Relaxed surfaces of Na7PO6 (Cc)

Miller indices refer to the conventional cell with roughly a = 12.9 Å, b = 11.1 Å, c = 6.2 Å, beta = 117.9°. A slab's termination, or an adsorbate's site, needn't be the most stable one. Unless it was free, the lattice is the bulk crystal's, which may come from another functional.

A (31-1) slab (42 Na, 36 O and 6 P atoms), relaxed in PBEsol with the first 28 atoms held:
84
Lattice="8.5723 0 0 3.7351 11.693 0 0 0 25.3528" pbc="T T F"
O 8.664 5.171 11.321
Na 10.316 6.795 11.32
O 6.298 10.963 11.35
Na 4.263 0.843 11.375
Na 1.174 2.066 11.473
Na 4.015 4.985 11.491
O 3.823 10.378 11.473
Na 7.222 8.781 11.71
Na 10.183 10.908 11.724
O 3.298 2.842 11.884
O 9.38 8.775 12.219
O 7.677 3.021 12.262
P 5.109 10.686 12.3
P 7.787 4.566 12.443
O 6.338 5.165 12.365
Na 5.315 2.919 13.01
O 3.094 6.357 13.101
Na 2.991 8.666 13.062
O 1.107 0.231 13.208
O 5.421 9.431 13.19
O 5.423 0.616 13.426
Na 2.243 4.242 13.39
Na 5.267 6.968 13.509
Na 3.129 1.326 13.749
Na 7.649 1.251 13.713
O 8.41 4.869 13.839
Na 9.462 6.983 13.848
Na 9.029 10.18 14.033
Na 11.228 10.452 7.21
Na 7.824 2.676 7.449
O 3.845 6.665 7.368
O 6.47 0.914 7.513
Na 5.281 8.376 7.467
Na 4.985 4.727 7.736
Na 1.948 0.781 7.763
Na 7.796 6.549 7.758
O 4.739 10.457 8
O 9.942 6.458 8.091
O 7.037 4.536 8.419
P 2.854 6.467 8.537
O 9.246 10.51 8.508
P 5.556 0.369 8.633
O 4.103 0.934 8.61
Na 6.921 10.331 8.96
Na 9.31 4.477 9.146
O 0.817 2.197 9.161
O 3.181 5.081 9.229
O 6.863 8.087 9.356
Na 8.504 0.118 9.496
Na 9.262 8.516 9.479
Na 3.037 2.799 9.578
O 2.986 7.588 9.608
Na 4.655 8.99 9.844
O 6.184 0.73 10.032
Na 7.17 2.802 9.961
Na 6.733 6.01 10.115
Na 6.527 5.069 15.146
Na 3.979 10.906 15.104
O 10.918 9.313 15.257
O 2.454 2.965 15.426
Na 3.397 6.28 15.39
Na 6.311 9.168 15.353
Na 5.688 1.1 15.586
O 4.985 3.433 15.553
Na 8.755 3.414 15.608
O 5.542 7.046 15.911
O 7.898 1.274 16.167
O 8.572 9.311 16.262
P 3.694 3.124 16.373
O 10.002 7.223 16.367
P 10.05 8.79 16.44
Na 1.595 1.135 16.669
Na 7.698 7.035 16.797
O 5.34 10.585 16.896
O 3.916 1.751 17.097
O 7.695 4.787 17.212
Na 4.349 8.585 17.165
O 3.419 4.306 17.348
Na 6.857 2.778 17.48
Na 5.463 5.381 17.515
Na 7.429 10.951 17.475
Na 9.869 5.249 17.63
Na 11.801 11.2 17.636
O 10.663 9.258 17.775

A (010) slab (28 Na, 24 O and 4 P atoms), relaxed in PBEsol with the first 18 atoms held:
56
Lattice="6.177 0 0 -0.1428 11.4904 0 0 0 25.7665" pbc="T T F"
O 6.002 1.747 11.014
O 3.475 1.665 11.236
O 4.435 7.784 11.288
O 1.745 4.644 11.827
O 1.429 10.134 11.841
Na 3.72 5.738 12.364
Na 0.001 -0.001 12.829
Na 0.091 3.173 12.835
Na 5.992 8.789 12.795
Na 3.089 -0.001 12.937
Na 3.179 3.173 12.932
Na 2.903 8.789 12.972
Na 0.632 5.738 13.402
O 4.833 4.644 13.94
O 4.517 10.134 13.925
O 0.387 1.665 14.53
O 1.347 7.784 14.478
O 2.913 1.747 14.753
Na 5.621 5.325 7.906
Na 1.539 8.644 7.93
Na 3.628 0.093 7.975
Na 0.578 2.045 8.083
O 1.154 4.149 8.478
O 1.544 10.782 8.494
O 4.54 1.999 8.954
O 3.322 7.677 9.025
O 5.887 7.517 9.163
Na 2.923 3.649 9.782
Na 1.739 6.041 9.802
P 4.53 7.15 9.855
O 4.434 5.595 9.961
Na 0.029 9.776 9.977
O 4.539 11.243 10.112
Na 2.956 9.638 10.244
P 4.681 1.282 10.33
Na 1.657 0.49 10.422
Na 0.022 4.014 10.365
Na 4.745 0.49 15.345
P 1.592 1.282 15.436
Na 3.111 4.014 15.402
Na 6.044 9.638 15.523
O 1.451 11.243 15.654
O 1.346 5.595 15.806
Na 3.118 9.776 15.789
P 1.441 7.15 15.912
Na 6.011 3.649 15.984
Na 4.827 6.041 15.965
O 2.799 7.517 16.603
O 0.233 7.677 16.742
O 1.451 1.999 16.813
O 4.243 4.149 17.288
O 4.632 10.782 17.273
Na 3.666 2.045 17.684
Na 0.539 0.093 17.792
Na 4.628 8.644 17.836
Na 2.533 5.325 17.861

A (111) slab (42 Na, 36 O and 6 P atoms), relaxed in PBEsol with the first 28 atoms held:
84
Lattice="8.5207 0 0 -3.5507 11.6372 0 0 0 25.3586" pbc="T T F"
O 3.151 3.575 11.363
Na 2.328 5.817 11.367
Na 0.023 0.185 11.466
Na 6.472 6.184 11.523
Na 4.121 0.162 11.552
Na 0.789 3.175 11.639
O -2.301 8.548 11.75
Na 6.378 1.654 12.021
O 0.047 5.337 11.982
O 2.8 10.925 11.97
Na 0.444 7.578 12.077
O -1.441 10.892 12.16
Na 3.889 8.901 12.298
O 5.246 4.297 12.584
P 3.915 3.474 12.718
P -1.859 9.564 12.863
O 4.245 1.978 13.003
O -0.21 1.83 13.213
O 2.525 7.398 13.191
Na -1.07 3.959 13.436
Na 1.601 9.627 13.493
O -0.635 8.995 13.641
Na 1.952 1.141 13.654
O 5.483 9.824 13.831
O 3.05 4.06 13.86
Na 1.245 5.586 13.943
Na 4.31 6.097 13.903
Na 3.826 11.503 13.996
O 0.969 7.945 7.382
Na 0.037 10.009 7.56
Na 4.324 10.067 7.572
Na 1.953 4.083 7.655
Na 6.249 4.186 7.68
Na -1.257 7.492 7.826
O 7.676 0.798 8.031
O -0.164 3.301 8.01
O 4.101 3.539 8.073
Na 5.224 1.448 8.193
O -2.141 9.534 8.154
Na 4.061 5.861 8.276
Na 1.582 0.097 8.392
P 1.706 7.683 8.714
O 3.122 8.371 8.707
P -0.502 2.055 8.89
O 1.896 6.142 8.94
O 6.138 6.011 9.174
O 0.29 11.621 9.192
Na 3.015 2.17 9.584
Na 5.286 8.143 9.576
Na -0.227 5.255 9.685
O 0.749 1.726 9.773
O 6.802 2.415 9.791
O 0.873 8.275 9.892
Na 2.174 10.332 9.922
Na 5.182 4.036 10.114
Na -0.898 9.766 10.088
O 1.779 11.091 15.247
Na 4.55 1.631 15.252
Na -1.293 7.603 15.378
Na 0.088 2.019 15.499
Na -0.553 10.619 15.541
O -0.114 4.387 15.626
Na 2.73 7.482 15.612
O 2.176 1.09 15.931
Na 2.573 3.336 15.976
O 4.961 6.645 16.04
Na 4.979 8.957 15.977
O 0.683 6.744 16.108
Na 6.135 4.66 16.309
O 7.36 0.18 16.571
P 2.51 10.927 16.626
P 0.361 5.365 16.791
O 2.86 9.431 16.81
O 4.717 3.09 17.024
O -1.532 9.25 17.043
Na -2.573 11.243 17.214
O 1.648 4.801 17.42
Na 3.83 5.155 17.518
Na 0.607 8.804 17.583
Na 3.482 1.343 17.754
O -0.802 5.541 17.786
O 1.599 11.428 17.771
Na 6.301 1.871 17.921
Na -2.21 7.303 17.892

A (110) slab (56 Na, 48 O and 8 P atoms), relaxed in PBEsol with the first 52 atoms held:
112
Lattice="8.5207 0 0 4.1464 11.5535 0 0 0 30.7449" pbc="T T F"
O 1.133 2 12.386
O 7.466 7.777 12.386
Na 4.555 5.148 12.636
Na 10.888 10.925 12.636
Na 5.533 2.216 12.764
Na 3.346 7.993 12.764
O 6.651 4.216 12.881
O 4.464 9.993 12.881
Na 8.931 4.987 13.002
Na 6.744 10.764 13.002
O 3.328 3.046 13.154
O 9.662 8.823 13.154
P 1.998 2.354 13.619
P 8.331 8.131 13.619
O 6.394 0.817 14.384
O 2.328 1.068 14.435
O 4.207 6.594 14.384
O 8.661 6.845 14.435
Na 0.035 0.013 14.533
O 1.233 3.356 14.539
Na 6.368 5.789 14.533
O 7.567 9.132 14.539
Na 7.392 2.874 14.611
Na 5.205 8.651 14.611
Na 3.272 4.626 15.156
Na 9.605 10.402 15.156
Na 4.461 1.504 15.372
Na 10.795 7.281 15.372
O 4.929 3.514 16.425
O 11.263 9.291 16.425
Na 2.203 0.737 16.736
Na 8.537 6.514 16.736
Na 6.626 0.812 16.782
Na 9.567 3.602 16.806
Na 4.439 6.589 16.782
Na 7.38 9.378 16.806
O 6.526 5.436 16.913
O 4.339 11.213 16.913
O 2.246 5.59 17.029
O 8.58 11.367 17.029
O 7.332 3.039 17.131
O 5.145 8.816 17.131
P 6.107 3.986 17.31
P 3.92 9.763 17.31
Na 3.335 3.89 18.174
Na 9.669 9.667 18.174
O 1.971 2.183 18.552
O 8.305 7.96 18.552
O 5.665 4.007 18.816
O 11.999 9.784 18.816
Na 3.756 0.747 18.923
Na 10.09 6.523 18.923
Na 9.757 10.347 7.982
O 5.864 0.938 8.441
Na 4.424 3.799 8.36
O 3.643 6.25 8.484
Na 9.379 3.53 8.729
Na 3.182 8.628 8.734
Na 7.114 9.293 8.77
Na 1.648 0.695 8.873
Na 7.908 6.475 8.878
O 9.255 8.375 8.897
O 2.813 2.538 9.04
O 5.521 7.864 9.074
O 8.171 1.709 9.321
O 11.709 10.818 9.328
O 5.862 5.371 9.391
P 4.82 6.517 9.44
P 6.989 0.716 9.472
Na 10.427 6.511 9.941
Na 4.123 0.992 9.994
O 9.039 4.944 10.547
O 6.912 10.729 10.492
O 6.401 0.902 10.925
O 4.248 6.701 10.904
Na 8.739 9.271 10.913
Na 2.291 3.46 10.95
Na 0.661 0.027 11.244
Na 7.801 3.043 11.202
Na 5.637 8.838 11.24
Na 7.033 5.756 11.323
Na 0.689 0.395 19.148
Na 8.321 3.118 19.236
Na 6.992 6.127 19.229
Na 6.276 8.893 19.242
O 8.815 5.082 20.464
Na 3.774 8.202 20.513
O 6.514 10.898 20.528
Na 11.107 11.042 20.566
Na 5.868 2.338 20.742
Na 1.778 2.319 20.834
O 8.038 1.491 20.865
Na 4.679 5.293 20.881
O 5.873 7.327 20.931
O 4.77 0.166 20.994
O 2.53 6.213 21.035
Na 8.175 8.057 20.982
P 9.807 5.434 21.612
P 7.551 11.284 21.634
Na 0.513 0.09 22.298
O 5.693 3.903 22.348
O 1.737 4.126 22.314
Na 7.855 3.211 22.363
Na 5.641 9.01 22.387
O 11.869 9.661 22.358
O 2.817 0.915 22.453
Na 6.795 5.866 22.454
O 7.808 10.028 22.524
O 9.097 6.414 22.6
Na 3.75 3.092 23.032
Na 11.011 7.659 22.957
Na 9.956 10.622 23.024
